Relaxed crystal structures

TiAs (Fm-3m), relaxed in r2SCAN+rVV10:
{"group": "Fm-3m", "cell": {"a": 5.164}, "sites": [["Ti", "4a", 0, 0, 0], ["As", "4b", 0.5, 0.5, 0.5]]}

ZrSb (Fm-3m), relaxed in r2SCAN+rVV10:
{"group": "Fm-3m", "cell": {"a": 5.824}, "sites": [["Zr", "4a", 0, 0, 0], ["Sb", "4b", 0.5, 0.5, 0.5]]}
